Relaxed structures from a DFT study of Cu at the Σ3 (111)[1-10] symmetric tilt grain boundary (coherent twin) in fcc Rh

They can include metastable forms and reference structures, such as a clean host or a free molecule. Learned potentials proposed many of the starting structures, and made any amorphous part.

A bicrystal and its third vector (CuRh143), relaxed in r2SCAN:
144
Lattice="8.0623 4.6548 0 -8.0623 4.6548 0 0 0 26.3115" pbc="T T T"
Rh -0.672 1.17 0
Rh 2.015 1.17 0
Rh -4.704 3.497 0
Rh -2.015 3.497 0
Rh 0.671 3.497 0
Rh 3.359 3.498 0
Rh 6.047 3.498 0
Rh -3.359 5.824 0
Rh -0.671 5.824 0
Rh 2.016 5.824 0
Rh 4.703 5.823 0
Rh 0.673 8.152 0
Rh 0.672 0.393 2.2
Rh -3.359 2.721 2.199
Rh -0.671 2.721 2.2
Rh 2.016 2.721 2.199
Rh 4.704 2.72 2.197
Rh -4.702 5.049 2.197
Rh -2.016 5.049 2.197
Rh 0.673 5.048 2.2
Rh 3.36 5.049 2.2
Rh 6.047 5.049 2.2
Rh -0.672 7.376 2.199
Rh 2.015 7.376 2.2
Rh -2.015 1.945 4.386
Rh 0.673 1.945 4.385
Rh 3.361 1.944 4.385
Rh -6.047 4.271 4.385
Rh -3.359 4.272 4.385
Rh -0.67 4.271 4.385
Rh 2.016 4.271 4.386
Rh 4.704 4.273 4.385
Rh 7.392 4.271 4.386
Rh -2.015 6.599 4.385
Rh 0.672 6.6 4.386
Rh 3.361 6.599 4.386
Rh -0.67 1.168 6.579
Rh 2.017 1.167 6.579
Rh -4.703 3.496 6.579
Rh -2.013 3.496 6.578
Rh 0.677 3.494 6.588
Rh 3.362 3.496 6.578
Rh 6.048 3.496 6.579
Rh -3.357 5.823 6.582
Rh -0.67 5.822 6.578
Rh 2.018 5.823 6.579
Rh 4.705 5.827 6.588
Rh 0.671 8.148 6.588
Rh 0.675 0.395 8.777
Rh -3.357 2.719 8.775
Rh -0.672 2.719 8.777
Rh 2.018 2.719 8.775
Rh 4.706 2.718 8.776
Rh -4.7 5.047 8.776
Rh -2.014 5.047 8.776
Rh 0.673 5.049 8.777
Rh 3.36 5.044 8.777
Rh 6.051 5.044 8.777
Rh -0.669 7.374 8.775
Rh 2.021 7.374 8.777
Rh -2.017 1.943 10.963
Rh 0.675 1.945 10.962
Rh -6.038 4.274 10.963
Rh -3.358 4.275 10.965
Rh -0.677 4.274 10.964
Rh 2.016 4.267 10.962
Rh 4.704 4.262 10.963
Rh -4.697 6.595 10.965
Rh -2.018 6.595 10.965
Rh 0.672 6.6 10.963
Rh 3.364 6.597 10.963
Rh -0.669 8.922 10.963
Rh -0.671 1.168 13.156
Rh -4.703 3.503 13.156
Rh -2.014 3.503 13.156
Rh 0.67 3.495 13.156
Rh 3.368 3.49 13.156
Rh 6.04 3.491 13.156
Rh -6.039 5.817 13.156
Cu -3.359 5.822 13.156
Rh -0.678 5.817 13.156
Rh 2.017 5.821 13.156
Rh 4.703 5.82 13.156
Rh 0.674 8.15 13.156
Rh -2.016 1.943 15.349
Rh 0.676 1.946 15.349
Rh -6.037 4.275 15.349
Rh -3.357 4.275 15.347
Rh -0.676 4.275 15.348
Rh 2.017 4.268 15.35
Rh 4.706 4.262 15.348
Rh -4.696 6.596 15.347
Rh -2.017 6.596 15.347
Rh 0.673 6.601 15.349
Rh 3.365 6.598 15.349
Rh -0.668 8.922 15.349
Rh 0.675 0.395 17.535
Rh -3.357 2.719 17.537
Rh -0.673 2.719 17.535
Rh 2.018 2.719 17.537
Rh 4.705 2.718 17.536
Rh -4.7 5.047 17.536
Rh -2.014 5.047 17.536
Rh 0.673 5.049 17.535
Rh 3.36 5.044 17.535
Rh 6.051 5.044 17.535
Rh -0.669 7.374 17.537
Rh 2.021 7.373 17.535
Rh -0.67 1.168 19.732
Rh 2.017 1.167 19.733
Rh -4.702 3.496 19.733
Rh -2.012 3.496 19.733
Rh 0.677 3.494 19.724
Rh 3.362 3.497 19.733
Rh 6.048 3.497 19.733
Rh -3.357 5.823 19.729
Rh -0.669 5.822 19.733
Rh 2.018 5.823 19.732
Rh 4.705 5.827 19.724
Rh 0.671 8.149 19.724
Rh -2.014 1.945 21.926
Rh 0.674 1.946 21.926
Rh 3.362 1.945 21.927
Rh -6.046 4.272 21.926
Rh -3.357 4.273 21.927
Rh -0.669 4.272 21.926
Rh 2.017 4.272 21.926
Rh 4.705 4.274 21.926
Rh 7.393 4.272 21.926
Rh -2.014 6.6 21.927
Rh 0.673 6.6 21.926
Rh 3.362 6.6 21.926
Rh 0.671 0.393 24.112
Rh -3.359 2.721 24.112
Rh -0.671 2.721 24.112
Rh 2.016 2.721 24.112
Rh 4.703 2.72 24.114
Rh -4.702 5.049 24.115
Rh -2.016 5.049 24.114
Rh 0.672 5.048 24.112
Rh 3.359 5.049 24.112
Rh 6.047 5.049 24.112
Rh -0.672 7.376 24.112
Rh 2.015 7.375 24.111

A bicrystal and its third vector (CuRh59), relaxed in r2SCAN:
60
Lattice="4.0312 2.3274 0 -5.3749 4.6548 0 0.0001 0.0003 26.3006" pbc="T T T"
Rh -0.668 1.167 0
Rh 2.019 1.168 0.001
Rh -2.012 3.495 0
Rh 0.675 3.495 0
Rh -0.668 5.823 0
Rh 0.674 0.391 2.197
Rh -0.669 2.72 2.201
Rh 2.018 2.719 2.201
Rh -2.013 5.046 2.201
Rh 0.676 5.046 2.201
Rh -2.014 1.942 4.387
Rh 0.675 1.942 4.387
Rh 3.361 1.942 4.387
Rh -3.357 4.271 4.388
Rh -0.67 4.27 4.388
Rh -0.671 1.166 6.577
Rh 2.013 1.164 6.591
Rh -2.011 3.491 6.585
Rh 0.672 3.499 6.585
Rh -0.671 5.822 6.578
Rh 0.674 0.392 8.779
Rh -0.674 2.717 8.776
Rh 2.017 2.716 8.778
Rh -2.016 5.047 8.778
Rh 0.671 5.043 8.777
Rh -2.015 1.935 10.962
Rh 0.675 1.941 10.969
Rh 3.363 1.944 10.963
Rh -3.358 4.272 10.969
Rh -0.677 4.273 10.962
Rh -0.678 1.146 13.15
Cu 2.009 1.162 13.151
Rh -2.003 3.494 13.151
Rh 0.679 3.503 13.151
Rh -0.692 5.826 13.151
Rh -2.015 1.935 15.339
Rh 0.675 1.941 15.332
Rh 3.363 1.944 15.338
Rh -3.358 4.272 15.333
Rh -0.677 4.273 15.339
Rh 0.674 0.392 17.522
Rh -0.674 2.717 17.525
Rh 2.017 2.716 17.523
Rh -2.016 5.047 17.523
Rh 0.67 5.043 17.525
Rh -0.671 1.166 19.724
Rh 2.013 1.164 19.71
Rh -2.011 3.491 19.716
Rh 0.672 3.499 19.716
Rh -0.672 5.822 19.724
Rh -2.014 1.942 21.914
Rh 0.675 1.942 21.914
Rh 3.361 1.942 21.914
Rh -3.357 4.271 21.914
Rh -0.67 4.27 21.914
Rh 0.675 0.392 24.104
Rh -0.669 2.72 24.1
Rh 2.018 2.719 24.1
Rh -2.013 5.046 24.1
Rh 0.676 5.046 24.1

A bicrystal and its third vector (CuRh35), relaxed in r2SCAN:
36
Lattice="4.0312 2.3274 0 -4.0312 2.3274 0 0 0 26.2742" pbc="T T T"
Rh -0.673 1.165 0.001
Rh 2.015 1.167 0.001
Rh 0.672 3.493 0
Rh 0.672 0.389 2.2
Rh -0.671 2.719 2.2
Rh 2.014 2.718 2.201
Rh -2.018 1.942 4.387
Rh 0.672 1.946 4.387
Rh 3.361 1.942 4.388
Rh -0.672 1.168 6.574
Rh 2.016 1.168 6.574
Rh 0.672 3.496 6.603
Rh 0.672 0.396 8.775
Rh -0.674 2.719 8.774
Rh 2.019 2.719 8.775
Rh -2.016 1.945 10.965
Rh 0.672 1.947 10.964
Rh 3.361 1.945 10.965
Rh -0.671 1.17 13.138
Rh 2.016 1.17 13.138
Cu 0.672 3.497 13.138
Rh -2.017 1.945 15.31
Rh 0.673 1.947 15.311
Rh 3.361 1.945 15.31
Rh 0.672 0.397 17.5
Rh -0.675 2.719 17.5
Rh 2.018 2.719 17.5
Rh -0.672 1.168 19.701
Rh 2.015 1.169 19.702
Rh 0.671 3.496 19.672
Rh -2.018 1.942 21.887
Rh 0.671 1.946 21.888
Rh 3.361 1.942 21.888
Rh 0.671 0.389 24.075
Rh -0.671 2.719 24.076
Rh 2.014 2.719 24.075
